Relaxed structures: amorphous Al80Ge20 oxide

A learned potential made each cell by melting and quenching, and DFT then relaxed it at 0 K.

A cell of the glass, with its volume free (Al30Ge8O61), relaxed in r2SCAN+rVV10:
99
Lattice="10.4954 0 0 0 10.4954 0 0 0 10.4954" pbc="T T T"
O 6.073 5.789 0.004
Al 7.172 7.148 0.109
Al 6.159 9.436 0.131
O 6.947 0.548 0.183
Ge 10.193 6.389 0.277
O 3.35 1.048 0.436
O 3.207 5.345 0.505
O 9.514 1.857 1.037
O 0.066 4.684 0.976
Al 9.159 3.558 1.215
O 6.744 8.29 1.327
O 0.402 9.941 1.265
Al 3.624 10.218 1.536
Al 6.755 0.88 1.932
O 10.345 6.916 2.05
O 2.657 3.013 2.061
Ge 3.095 4.691 2.066
O 5.326 10.378 2.137
Al 9.866 0.556 2.156
O 6.666 2.539 2.35
O 3.509 8.725 2.533
O 8.193 0.132 2.588
Al 0.224 5.219 2.741
O 2.556 0.464 2.936
O 9.22 4.156 2.93
O 4.609 4.764 2.982
O 1.923 5.437 3.088
Al 5.583 3.292 3.4
Al 5.221 8.919 3.357
Ge 2.817 2.103 3.56
Al 10.004 7.548 3.728
O 8.338 6.635 3.755
O 10.109 0.653 3.909
O 5.681 7.22 3.955
Al 2.555 9.471 3.997
Al 8.233 4.923 4.147
O 4.42 2.299 4.214
O 1.316 8.118 4.186
O 6.789 9.407 4.276
O 6.496 4.471 4.423
Al 8.352 10.378 4.378
Al 5.022 5.719 4.506
O 0.111 5.97 4.567
Al 7.254 7.749 4.609
O 1.556 2.596 4.651
O 9.233 8.742 4.834
O 4.16 9.463 4.768
Ge 1.733 6.6 5.045
O 3.423 6.208 5.12
Al 0.658 1.204 5.182
O 1.886 10.419 5.473
O 8.035 0.96 5.755
O 8.463 4.441 5.795
O 7.495 7.433 6.325
Al 6.741 4.357 6.44
O 5.216 5.287 6.383
Al 4.438 9.483 6.445
Al 9.198 8.194 6.632
O 0.118 0.986 6.844
O 5.849 2.802 6.751
Al 6.735 1.275 6.9
O 1.964 6.858 6.873
O 4.993 7.894 6.938
Al 3.856 6.379 6.98
Al 1.448 10.223 7.216
O 5.815 10.286 7.154
Al 9.226 5.007 7.268
O 9.79 6.657 7.324
O 0.305 8.886 7.364
O 8.278 9.442 7.433
Al 6.668 8.578 7.498
Al 9.094 0.498 7.587
O 0.085 3.977 7.611
O 3.119 9.482 7.63
Al 4.396 3.31 7.724
O 3.039 4.571 7.74
O 7.596 4.798 8.01
O 3.533 1.835 8.079
O 7.857 1.62 8.249
Al 0.725 7.355 8.219
Ge 1.451 4.334 8.592
O 3.892 6.794 8.829
O 1.465 0.277 9.037
O 5.216 4.012 9.134
Ge 3.435 8.506 9.12
O 6.684 8.307 9.278
O 9.491 0.214 9.401
O 0.893 5.9 9.35
Ge 2.58 1.592 9.526
Al 6.955 4.485 9.605
O 1.763 8.318 9.587
O 1.671 3.079 9.781
Al 4.475 5.474 9.879
O 9.968 7.988 9.86
Al 8.319 1.502 10.006
Ge 0.303 9.634 10.045
O 7.964 3.305 10.404
O 4.37 9.262 10.381
O 8.497 5.985 10.48

A cell of the glass, with its volume free (Al30Ge7O59), relaxed in r2SCAN+rVV10:
96
Lattice="10.2525 0 0 0 10.2525 0 0 0 10.2525" pbc="T T T"
O 6.562 0.389 0.318
Al 1.792 4.232 0.269
O 5.642 5.886 0.565
Ge 4.897 10.161 0.634
Al 4.911 4.132 0.727
O 1.002 1.239 0.797
O 0.226 4.152 0.941
O 0.85 7.519 0.89
O 8.701 1.826 1.078
Al 7.744 3.306 1.136
O 3.239 3.794 1.287
Al 9.399 7.725 1.277
Al 7.976 0.221 1.38
O 6.064 3.071 1.352
O 9.306 9.332 1.945
Ge 5.106 6.973 1.984
O 3.534 7.712 2.023
O 4.908 0.363 2.296
Al 1.886 7.269 2.331
Ge 1.273 1.26 2.476
O 8.297 4.248 2.517
Al 10.142 4.912 2.45
O 9.359 6.549 2.595
O 1.664 5.547 2.726
O 6.431 7.852 2.689
O 4.774 5.474 2.902
O 2.37 0.011 2.995
Al 2.77 4.199 2.962
O 7.466 0.174 3.118
O 1.611 2.804 3.28
Al 9.132 9.95 3.591
Ge 3.944 0.234 3.744
O 1.005 8.108 3.669
O 10.222 1.06 3.772
Al 6.688 9.053 4.082
O 10.045 4.329 4.174
Ge 8.187 4.201 4.295
Al 9.323 7.058 4.283
O 4.774 9.092 4.444
O 6.433 3.631 4.521
O 3.588 3.972 4.479
Al 5.113 4.823 4.473
O 8.575 8.614 4.518
Al 0.207 2.667 4.706
O 3.968 1.476 4.918
O 8.045 5.886 4.991
O 8.619 2.65 5.216
Ge 1.581 7.881 5.335
O 3.103 7.095 5.376
O 0.268 6.67 5.543
O 6.638 0.6 5.614
Al 6.906 2.312 5.724
Al 4.666 7.748 5.748
Al 3.208 2.808 5.801
O 5.473 5.913 5.844
O 6.489 8.158 5.767
O 1.375 2.626 6.047
O 1.424 9.298 6.324
Al 7.189 6.631 6.465
Al 6.122 9.755 6.867
O 3.641 4.187 6.951
O 6.594 3.449 7.137
Al 9.985 6.004 7.112
O 4.658 8.791 7.247
O 9.326 4.448 7.37
O 8.66 7.163 7.359
O 3.261 1.736 7.453
Al 5.225 4.89 7.541
Al 1.565 2.255 7.782
O 1.27 6.212 7.892
O 7.411 9.385 7.993
O 5.847 1.021 8.108
O 6.643 5.914 8.092
Al 1.326 9.486 8.061
Al 8.076 3.641 8.221
Al 2.683 5.168 8.208
O 4.134 6.277 8.195
O 0.753 0.882 8.479
Ge 4.486 1.971 8.697
O 8.517 1.989 8.71
Al 4.177 7.964 8.731
Al 8.682 8.402 8.713
O 0.163 8.377 8.755
O 1.825 3.592 8.86
Al 7.399 0.607 8.989
O 2.552 8.545 8.956
O 4.82 3.679 9.179
Al 1.419 7.224 9.465
Al 7.133 5.975 9.795
Al 9.842 1.25 9.936
O 7.813 4.344 9.885
O 8.806 10.015 9.877
O 3.844 1.04 10.044
O 2.41 5.788 9.984
O 8.267 7.307 10.173
O 4.999 8.535 10.203

A cell of the glass, with its volume free (Al30Ge8O61), relaxed in r2SCAN+rVV10:
99
Lattice="10.2498 0 0 0 10.2498 0 0 0 10.2498" pbc="T T T"
O 8.764 3.318 0.526
O 9.28 0.537 0.644
Ge 4.842 8.322 0.606
O 4.18 2.508 0.659
Al 5.829 3.166 0.747
O 4.015 6.57 0.691
O 3.214 9.103 0.81
O 0.793 5.777 0.931
Ge 7.082 6.176 0.924
O 5.943 9.754 0.939
Al 2.93 1.258 1.246
Al 1.86 4.315 1.158
Ge 0.273 9.762 1.158
O 1.509 2.592 1.339
Al 8.526 1.901 1.381
O 6.163 4.769 1.365
O 6.742 1.892 1.634
O 9.979 8.264 1.96
O 1.627 0.102 2.185
Ge 6.023 0.431 2.415
Al 3.809 6.322 2.431
Al 0.676 6.775 2.426
O 7.359 7.139 2.366
O 2.995 4.731 2.486
O 4.698 8.162 2.541
Al 3.001 8.983 2.615
O 4.06 0.621 2.687
O 2.304 7.299 2.758
Al 0.628 2.553 2.923
O 9.294 1.707 3.012
O 7.628 9.674 3.03
O 0.305 4.216 3.217
Al 8.672 8.06 3.373
O 5.171 6.033 3.561
O 2.229 2.356 3.719
Al 5.99 7.611 3.67
O 9.767 6.592 3.756
Al 3.271 3.781 3.955
O 6.452 1.169 4.054
O 5.055 3.436 4.058
Ge 8.285 0.625 4.323
Al 2.817 0.828 4.3
Al 9.525 4.945 4.403
O 2.811 9.323 4.382
O 9.689 9.575 4.388
Al 6.093 4.839 4.467
O 7.817 4.416 4.725
O 7.493 7.545 4.697
Al 5.475 2.109 5.131
O 5.268 8.608 5.151
O 3.988 1.316 5.531
O 3.008 4.354 5.523
O 8.798 1.803 5.584
O 1.499 0.857 5.685
Ge 0.46 9.702 5.828
Al 3.647 8.758 5.864
O 7.632 9.985 5.905
O 5.578 5.491 6.002
Al 6.809 8.481 5.987
O 9.978 4.258 6.056
O 0.866 8.105 6.219
O 3.246 7.148 6.308
Al 8.169 3.471 6.385
O 6.438 2.591 6.487
Al 3.817 5.495 6.541
Al 2.897 1.309 6.989
Al 8.278 0.878 7.164
O 3.032 9.77 7.318
Ge 0.9 4.051 7.388
Al 1.738 7.158 7.389
O 9.787 10.046 7.415
O 2.019 5.409 7.546
O 6.68 7.688 7.528
Al 6.315 5.898 7.565
O 7.669 4.785 7.656
O 1.855 2.619 7.775
O 8.616 2.458 7.899
O 4.235 2.077 8.031
Al 5.98 2.001 8.136
O 6.815 0.413 8.223
O 4.654 5.571 8.223
O 0.069 7.113 8.435
Ge 9.789 8.788 8.728
O 10.149 4.372 8.811
O 2.619 7.535 8.885
Al 6.597 8.936 8.936
Al 8.297 3.744 9.138
O 4.793 9.008 9.133
Al 2.975 9.374 9.197
Al 3.138 2.641 9.319
O 6.475 3.132 9.371
Al 3.403 5.991 9.386
O 8.283 8.76 9.459
O 2.643 0.923 9.74
Al 10.04 5.872 9.7
O 2.716 4.365 9.848
O 0.886 9.25 9.797
O 8.363 5.767 10.089
O 6.255 7.364 10.159

A cell of the glass, with its volume free (Al30Ge7O59), relaxed in r2SCAN+rVV10:
96
Lattice="10.0208 0 0 0 10.0208 0 0 0 10.0208" pbc="T T T"
O 5.052 1.217 0.095
O 5.263 8.29 0.165
O 5.397 5.342 0.357
O 7.57 6.621 0.404
Ge 1.382 10.006 0.431
O 3.029 3.678 0.528
Ge 4.309 6.726 0.536
Ge 4.334 9.756 0.596
O 1.389 1.692 0.739
Al 4.611 2.914 0.686
Ge 7.176 4.821 0.689
Al 1.288 5.834 0.739
O 8.617 1.107 1.123
Al 9.696 2.549 1.103
O 0.817 4.068 1.113
O 2.727 6.723 1.247
O 6.171 3.354 1.423
Al 6.827 8.029 1.367
O 8.5 3.896 1.787
O 8.427 8.609 1.838
O 1.056 8.988 1.811
O 9.987 6.263 1.874
Al 2.236 3.31 2.141
O 5.342 7.118 2.218
O 3.756 9.564 2.26
O 6.301 9.534 2.42
O 3.71 2.357 2.486
Al 7.967 0.262 2.612
Al 0.048 4.615 2.719
Al 9.746 7.844 2.773
O 0.448 2.549 2.892
Al 7.006 3.334 2.949
O 7.005 5.32 3.031
O 1.818 4.764 3.247
Al 2.256 8.777 3.183
Al 4.988 8.801 3.502
O 7.709 1.826 3.566
Ge 5.536 6.126 3.77
O 1.159 7.504 3.809
O 9.307 9.902 3.837
O 2.046 0.433 3.918
Al 3.608 1.344 3.904
Al 0.465 1.182 4.049
O 3.502 7.756 3.957
Al 2.431 6.21 4.216
O 5.904 3.208 4.327
O 9.297 4.672 4.343
O 4.141 5.218 4.274
O 8.661 7.485 4.299
Al 8.046 5.89 4.461
O 5.96 7.692 4.559
O 4.629 0.123 4.725
O 3.319 2.603 5.221
Al 6.91 2.013 5.34
Al 8.563 9.006 5.342
O 0.684 2.197 5.547
O 6.673 5.595 5.483
Al 4.734 3.794 5.559
O 7.344 0.328 5.736
Al 9.629 3.612 5.7
O 2.003 5.846 6.047
O 8.18 2.876 6.299
Al 6.102 7.053 6.361
O 9.831 9.414 6.449
Al 4.189 9.608 6.407
Ge 2.224 1.946 6.492
O 5.606 2.493 6.587
O 4.401 7.82 6.614
O 7.445 8.157 6.719
O 2.631 0.287 6.756
O 4.429 5.043 6.852
O 9.735 4.528 7.156
Ge 3.266 6.548 7.188
Al 7.061 9.78 7.418
O 5.331 0.119 7.647
Al 0.68 5.936 7.606
O 1.821 7.521 7.782
Al 0.45 8.606 7.779
O 2.231 2.867 7.907
O 6.355 6.392 8.015
Al 8.52 3.271 8.072
O 9.456 7.119 8.148
Al 5.619 1.832 8.249
O 7.494 1.44 8.404
Al 5.277 5.013 8.499
Al 7.764 7.25 8.647
O 3.855 6.221 8.852
O 5.042 3.311 8.965
O 7.488 4.296 9.053
O 1.308 5.242 9.095
O 7.607 9.035 9.067
O 0.163 9.738 9.184
O 9.739 2.712 9.259
Al 1.549 3.427 9.413
Al 8.535 0.46 9.522
O 2.867 9.512 9.68

A cell of the glass, with its volume free (Al30Ge8O61), relaxed in r2SCAN+rVV10:
99
Lattice="10.3544 0 0 0 10.3544 0 0 0 10.3544" pbc="T T T"
O 2.395 7.648 0.28
O 9.841 7.69 0.393
O 0.571 9.988 0.374
O 5.865 0.725 0.473
O 8.842 3.003 0.463
Al 1.516 1.078 0.697
O 6.356 7.437 0.927
Al 0.987 8.337 0.914
Al 8.178 7.32 0.986
O 3.047 0.409 1.242
O 8.237 9.243 1.261
Al 2.027 4.013 1.35
O 0.889 5.278 1.436
Ge 4.73 0.688 1.74
Ge 4.761 5.199 1.837
O 1.373 2.428 1.888
O 3.613 3.954 2.02
Ge 8.789 2.576 2.115
O 8.437 6.236 2.354
O 4.197 6.76 2.375
Al 5.508 7.92 2.399
O 9.701 1.091 2.517
O 1.329 8.792 2.548
Al 10.003 5.521 2.558
O 4.572 9.415 2.639
O 7.22 2.498 2.721
O 6.21 4.924 2.683
Al 8.645 10.054 2.742
O 9.639 3.82 3.15
Al 2.828 9.54 3.119
O 4.852 1.63 3.241
Al 1.155 2.004 3.666
Al 7.087 5.981 3.745
O 6.747 7.792 3.693
O 7.265 0.147 3.829
O 2.389 0.712 3.901
O 0.268 6.51 3.88
O 9.312 8.908 3.956
Al 0.615 8.22 4.069
Al 6.576 1.797 4.188
O 2.399 3.13 4.537
O 2.425 8.533 4.614
Al 3.655 1.776 4.726
Al 7.599 9.084 4.833
Al 9.256 3.621 4.915
O 8.364 5.394 4.928
O 10.253 2.049 4.966
O 7.729 2.782 5.396
O 6.007 5.748 5.362
Al 9.859 6.252 5.493
O 5.363 1.798 5.553
O 0.196 4.635 5.728
Al 1.927 4.267 5.79
O 2.911 5.791 5.808
O 0.68 7.599 6.012
Ge 2.612 7.591 6.076
O 8.723 10.065 6.165
O 6.732 8.665 6.293
Al 9.897 0.994 6.391
O 3.254 1.46 6.502
Al 7.315 5.966 6.546
Al 4.718 5.866 6.562
O 4.298 7.69 6.576
O 8.732 7.112 6.735
O 0.98 0.619 7.193
Al 7.603 2.931 7.152
Ge 4.845 1.563 7.34
O 1.875 3.61 7.433
O 4.785 4.273 7.423
Al 8.213 8.868 7.378
O 9.151 2.178 7.577
O 7.953 4.619 7.557
Al 5.563 8.554 7.655
Al 2.052 1.829 7.829
O 6.129 6.568 7.807
Al 0.381 7.813 7.787
O 2.142 8.208 7.844
O 5.109 10.297 8.021
O 6.493 1.978 8.125
O 0.266 6.179 8.39
O 9.647 8.935 8.449
O 2.986 5.792 8.479
Al 1.331 4.748 8.734
O 3.832 2.286 8.778
Al 9.024 5.368 8.821
O 7.103 9.082 8.776
Ge 3.998 4.145 9.015
O 10.096 4.006 9.105
Ge 3.129 7.427 9.144
Al 6.644 0.435 9.255
O 4.771 7.927 9.251
Ge 9.615 2.243 9.359
O 1.039 1.826 9.5
O 8.531 0.74 9.63
Al 6.114 6.621 9.661
O 7.897 6.241 9.816
O 2.436 4.044 9.984
Al 9.291 9.512 10.125
O 5.066 5.132 10.231

A cell of the glass, with its volume free (Al30Ge7O59), relaxed in r2SCAN+rVV10:
96
Lattice="10.1188 0 0 0 10.1188 0 0 0 10.1188" pbc="T T T"
Ge 6.88 7.623 0.09
Al 8.549 4.775 0.287
O 7.023 5.906 0.326
O 6.703 1.426 0.528
O 9.946 5.902 0.587
O 4.077 5.068 0.671
O 0.928 8.292 0.692
O 9.113 9.771 0.897
Al 8.337 1.175 1.138
O 9.627 2.294 1.099
O 6.271 3.78 1.52
O 3.538 8.878 1.469
O 6.564 8.323 1.684
O 2.054 6.294 1.938
Al 3.12 4.463 2.07
O 8.66 4.604 2.13
Ge 5.876 2.191 2.221
Al 9.917 8.778 2.178
O 1.374 4.077 2.252
Al 0.105 5.599 2.321
Al 0.544 2.569 2.457
O 4.014 2.896 2.499
Ge 2.616 7.82 2.528
O 9.039 7.326 2.596
Al 5.186 9.008 2.646
O 4.96 0.659 2.711
O 7.519 1.208 2.73
O 5.97 6.032 2.904
O 1.721 1.365 2.995
Al 7.109 4.612 2.989
Al 7.37 7.251 3.189
O 1.284 8.614 3.309
Al 3.498 1.504 3.521
O 4.048 7.812 3.601
O 9.56 9.95 3.633
O 6.468 3.178 3.844
O 3.458 5.183 3.866
O 9.633 2.622 4.024
Ge 8.584 1.203 4.125
Al 4.798 6.303 4.149
O 6.393 8.516 4.097
O 0.46 5.598 4.163
Al 1.224 0.086 4.264
O 7.795 5.799 4.331
O 2.992 0.099 4.555
Ge 2 5.073 4.891
O 4.654 1.77 5.224
O 1.93 3.437 5.336
Al 9.169 5.607 5.327
Al 6.199 2.531 5.439
O 7.504 1.167 5.533
O 0.509 0.976 5.673
O 5.424 6.556 5.803
Al 6.032 8.285 5.805
Al 0.399 2.757 5.9
Al 3.792 0.45 6.036
O 9.631 7.165 6.076
O 9.348 4.108 6.233
O 2.257 6.264 6.193
O 1.716 9.099 6.531
O 6.495 3.798 6.59
O 4.744 9.193 6.632
Ge 1.141 7.518 6.756
O 7.439 8.672 6.754
Al 6.051 5.432 7.07
Al 7.882 0.394 7.234
Al 1.011 0.546 7.444
O 2.948 1.2 7.364
O 7.729 5.9 7.439
O 0.739 2.392 7.644
Al 8.552 7.497 7.58
Al 8.257 3.87 7.718
O 8.068 2.078 7.889
O 9.429 9.892 7.856
O 6.319 0.517 8.142
O 0.298 7.398 8.355
Al 5.144 9.409 8.382
O 4.981 5.358 8.453
Ge 3.435 1.745 8.998
Al 6.6 2.099 8.987
Al 0.996 3.509 8.989
O 9.495 4.188 8.995
O 1.879 5.104 9.045
O 4.894 2.708 9.124
O 5.561 7.941 9.148
O 1.368 10.013 9.135
O 7.14 3.838 9.277
Al 3.496 5.79 9.253
O 2.783 7.403 9.336
O 8.318 8.071 9.309
O 3.942 0.051 9.448
Al 9.896 9.174 9.487
Al 1.115 6.634 9.818
O 2.223 2.566 9.896
Al 2.583 9.058 10.024
Al 5.686 4.547 10.071
